Relaxed structures from a DFT study of Ru(CO) adsorbed on Ru(0001) precovered with 11.8 O per nm²

They can include metastable forms and reference structures, such as a clean host or a free molecule. Learned potentials proposed many of the starting structures, and made any amorphous part.

A slab (CO13Ru65), relaxed in rev-vdW-DF2 with the first 32 atoms held:
79
Lattice="10.8425 0 0 -5.4212 9.3898 0 0 0 22.5" pbc="T T F"
Ru 0 1.565 6
Ru 2.711 1.565 6
Ru 5.421 1.565 6
Ru 8.132 1.565 6
Ru -1.355 3.912 6
Ru 1.355 3.912 6
Ru 4.066 3.912 6
Ru 6.777 3.912 6
Ru -2.711 6.26 6
Ru 0 6.26 6
Ru 2.711 6.26 6
Ru 5.421 6.26 6
Ru -4.066 8.607 6
Ru -1.355 8.607 6
Ru 1.355 8.607 6
Ru 4.066 8.607 6
Ru 1.355 0.783 8.138
Ru 4.066 0.783 8.138
Ru 6.777 0.783 8.138
Ru 9.487 0.783 8.138
Ru 0 3.13 8.138
Ru 2.711 3.13 8.138
Ru 5.421 3.13 8.138
Ru 8.132 3.13 8.138
Ru -1.355 5.477 8.138
Ru 1.355 5.477 8.138
Ru 4.066 5.477 8.138
Ru 6.777 5.477 8.138
Ru -2.711 7.825 8.138
Ru 0 7.825 8.138
Ru 2.711 7.825 8.138
Ru 5.421 7.825 8.138
Ru 2.702 1.57 10.247
Ru 6.766 3.923 10.242
Ru -2.726 6.264 10.242
Ru -0.008 1.524 10.258
Ru 5.411 1.59 10.277
Ru 8.135 1.569 10.289
Ru -1.372 3.922 10.271
Ru 1.387 3.94 10.258
Ru 4.078 3.904 10.255
Ru -0.002 6.256 10.289
Ru 2.708 6.286 10.252
Ru 5.422 6.26 10.324
Ru -4.053 8.601 10.255
Ru -1.382 8.604 10.277
Ru 1.39 8.587 10.257
Ru 4.042 8.596 10.252
Ru 0.043 3.105 12.256
Ru 1.344 0.832 12.405
Ru 6.764 0.783 12.389
Ru 2.662 3.115 12.405
Ru 4.052 5.476 12.405
Ru 6.782 5.474 12.424
Ru -0.007 7.835 12.389
Ru 5.415 7.837 12.405
Ru 4.042 0.796 12.51
Ru 9.477 0.882 12.467
Ru 8.167 3.065 12.478
Ru 5.446 3.152 12.472
Ru 1.264 5.436 12.467
Ru -1.281 5.48 12.478
Ru -2.717 7.793 12.472
Ru 2.708 7.826 12.468
O 4.018 3.943 13.642
O 2.698 6.214 13.642
O -4.116 8.634 13.642
O 1.342 8.615 13.643
O 4.099 8.641 13.642
O 2.609 1.624 13.709
O 5.478 1.579 13.673
O 6.811 3.944 13.678
O -2.72 6.214 13.678
O -1.339 8.551 13.673
O 8.915 2.044 14.075
O -0.025 5.343 14.076
Ru -0.766 3.571 14.497
C 0.495 2.84 15.66
O 1.302 2.37 16.337

A slab (CO13Ru65), relaxed in rev-vdW-DF2 with the first 32 atoms held:
79
Lattice="10.8425 0 0 -5.4212 9.3898 0 0 0 22.5" pbc="T T F"
Ru 0 1.565 6
Ru 2.711 1.565 6
Ru 5.421 1.565 6
Ru 8.132 1.565 6
Ru -1.355 3.912 6
Ru 1.355 3.912 6
Ru 4.066 3.912 6
Ru 6.777 3.912 6
Ru -2.711 6.26 6
Ru 0 6.26 6
Ru 2.711 6.26 6
Ru 5.421 6.26 6
Ru -4.066 8.607 6
Ru -1.355 8.607 6
Ru 1.355 8.607 6
Ru 4.066 8.607 6
Ru 1.355 0.783 8.138
Ru 4.066 0.783 8.138
Ru 6.777 0.783 8.138
Ru 9.487 0.783 8.138
Ru 0 3.13 8.138
Ru 2.711 3.13 8.138
Ru 5.421 3.13 8.138
Ru 8.132 3.13 8.138
Ru -1.355 5.477 8.138
Ru 1.355 5.477 8.138
Ru 4.066 5.477 8.138
Ru 6.777 5.477 8.138
Ru -2.711 7.825 8.138
Ru 0 7.825 8.138
Ru 2.711 7.825 8.138
Ru 5.421 7.825 8.138
Ru 2.696 1.576 10.231
Ru 6.771 3.927 10.247
Ru -0.004 1.524 10.253
Ru 5.409 1.582 10.292
Ru 8.147 1.576 10.27
Ru -1.374 3.919 10.264
Ru 1.387 3.935 10.254
Ru 4.064 3.915 10.257
Ru -2.735 6.254 10.266
Ru 0.001 6.258 10.3
Ru 2.708 6.28 10.271
Ru 5.424 6.255 10.297
Ru -4.062 8.6 10.275
Ru -1.374 8.59 10.258
Ru 1.381 8.594 10.26
Ru 4.051 8.593 10.269
Ru 0.042 3.106 12.248
Ru 6.744 0.801 12.339
Ru 1.338 0.815 12.41
Ru 4.068 0.805 12.412
Ru 2.686 3.109 12.39
Ru 5.461 3.072 12.409
Ru -0.007 7.858 12.393
Ru 9.49 0.879 12.459
Ru 8.145 3.045 12.466
Ru 1.263 5.425 12.481
Ru -1.28 5.47 12.488
Ru 4.029 5.466 12.475
Ru 6.799 5.451 12.504
Ru -2.697 7.801 12.491
Ru 2.685 7.832 12.489
Ru 5.413 7.856 12.476
O 4.052 3.83 13.624
O 1.311 8.709 13.643
O 2.676 1.595 13.658
O 6.793 3.817 13.69
O -2.648 6.209 13.708
O 2.623 6.211 13.681
O 5.406 6.258 13.676
O -1.307 8.633 13.66
O -4.084 8.676 13.666
O 4.055 8.691 13.658
O 8.88 2.014 14.06
O -0.03 5.328 14.086
Ru -0.784 3.547 14.474
C 0.472 2.795 15.634
O 1.282 2.312 16.299

A slab (CO13Ru65), relaxed in rev-vdW-DF2 with the first 32 atoms held:
79
Lattice="10.8425 0 0 -5.4212 9.3898 0 0 0 22.5" pbc="T T F"
Ru 0 1.565 6
Ru 2.711 1.565 6
Ru 5.421 1.565 6
Ru 8.132 1.565 6
Ru -1.355 3.912 6
Ru 1.355 3.912 6
Ru 4.066 3.912 6
Ru 6.777 3.912 6
Ru -2.711 6.26 6
Ru 0 6.26 6
Ru 2.711 6.26 6
Ru 5.421 6.26 6
Ru -4.066 8.607 6
Ru -1.355 8.607 6
Ru 1.355 8.607 6
Ru 4.066 8.607 6
Ru 1.355 0.783 8.138
Ru 4.066 0.783 8.138
Ru 6.777 0.783 8.138
Ru 9.487 0.783 8.138
Ru 0 3.13 8.138
Ru 2.711 3.13 8.138
Ru 5.421 3.13 8.138
Ru 8.132 3.13 8.138
Ru -1.355 5.477 8.138
Ru 1.355 5.477 8.138
Ru 4.066 5.477 8.138
Ru 6.777 5.477 8.138
Ru -2.711 7.825 8.138
Ru 0 7.825 8.138
Ru 2.711 7.825 8.138
Ru 5.421 7.825 8.138
Ru 2.717 1.555 10.248
Ru 5.426 6.261 10.25
Ru -0.004 1.576 10.266
Ru 5.411 1.572 10.293
Ru 8.13 1.595 10.26
Ru -1.37 3.914 10.264
Ru 1.313 3.935 10.263
Ru 4.099 3.931 10.253
Ru 6.781 3.918 10.272
Ru -2.716 6.261 10.275
Ru -0.008 6.265 10.279
Ru 2.708 6.256 10.254
Ru -4.059 8.601 10.284
Ru -1.369 8.602 10.254
Ru 1.342 8.601 10.278
Ru 4.072 8.6 10.253
Ru 2.706 3.174 12.251
Ru 1.309 0.816 12.374
Ru 6.774 0.761 12.399
Ru 9.514 0.75 12.378
Ru 1.385 5.441 12.413
Ru 4.037 5.451 12.407
Ru -2.748 7.863 12.417
Ru 5.452 7.864 12.42
Ru 4.073 0.84 12.465
Ru 0.077 3.065 12.475
Ru 5.326 3.071 12.467
Ru 8.131 3.108 12.474
Ru -1.33 5.454 12.476
Ru 6.751 5.482 12.458
Ru -0.01 7.849 12.494
Ru 2.713 7.813 12.536
O 8.151 1.523 13.625
O 6.7 3.877 13.646
O 5.387 6.272 13.637
O -1.287 3.856 13.668
O 2.717 6.135 13.701
O 0.051 6.208 13.662
O -2.735 6.305 13.659
O -1.448 8.668 13.676
O 1.318 8.669 13.711
O 4.183 8.661 13.692
O 0.785 1.855 14.038
O 4.597 1.991 14.07
Ru 2.677 2.181 14.464
C 2.568 3.63 15.638
O 2.5 4.566 16.31

A slab (O12Ru64), relaxed in rev-vdW-DF2 with the first 32 atoms held:
76
Lattice="10.8425 0 0 -5.4212 9.3898 0 0 0 22.5" pbc="T T F"
Ru 0 1.565 6
Ru 2.711 1.565 6
Ru 5.421 1.565 6
Ru 8.132 1.565 6
Ru -1.355 3.912 6
Ru 1.355 3.912 6
Ru 4.066 3.912 6
Ru 6.777 3.912 6
Ru -2.711 6.26 6
Ru 0 6.26 6
Ru 2.711 6.26 6
Ru 5.421 6.26 6
Ru -4.066 8.607 6
Ru -1.355 8.607 6
Ru 1.355 8.607 6
Ru 4.066 8.607 6
Ru 1.355 0.783 8.138
Ru 4.066 0.783 8.138
Ru 6.777 0.783 8.138
Ru 9.487 0.783 8.138
Ru 0 3.13 8.138
Ru 2.711 3.13 8.138
Ru 5.421 3.13 8.138
Ru 8.132 3.13 8.138
Ru -1.355 5.477 8.138
Ru 1.355 5.477 8.138
Ru 4.066 5.477 8.138
Ru 6.777 5.477 8.138
Ru -2.711 7.825 8.138
Ru 0 7.825 8.138
Ru 2.711 7.825 8.138
Ru 5.421 7.825 8.138
Ru 6.755 3.926 10.243
Ru -2.734 6.271 10.243
Ru 2.713 6.289 10.242
Ru 4.042 8.591 10.242
Ru -0.004 1.562 10.267
Ru 2.697 1.573 10.254
Ru 5.411 1.592 10.277
Ru 8.13 1.563 10.277
Ru -1.353 3.911 10.276
Ru 1.356 3.918 10.266
Ru 4.079 3.905 10.257
Ru 0.001 6.262 10.277
Ru 5.421 6.26 10.328
Ru -4.053 8.599 10.258
Ru -1.384 8.603 10.277
Ru 1.389 8.588 10.251
Ru 1.361 0.83 12.407
Ru 6.772 0.786 12.401
Ru 9.492 0.894 12.406
Ru 2.672 3.101 12.407
Ru 8.177 3.066 12.443
Ru 1.261 5.417 12.406
Ru -1.277 5.471 12.443
Ru 4.049 5.478 12.409
Ru 6.79 5.47 12.429
Ru -0.005 7.827 12.401
Ru 5.412 7.839 12.409
Ru 4.044 0.795 12.511
Ru -0.083 3.178 12.521
Ru 5.443 3.153 12.473
Ru -2.719 7.794 12.473
Ru 2.702 7.83 12.459
O 4.019 3.949 13.646
O 2.66 6.207 13.622
O -4.121 8.629 13.646
O 1.341 8.616 13.644
O 4.086 8.677 13.622
O 2.61 1.623 13.717
O 5.481 1.579 13.673
O 6.843 3.917 13.661
O -2.681 6.2 13.661
O -1.337 8.549 13.673
O 9.477 2.32 13.814
O 0.018 4.717 13.815
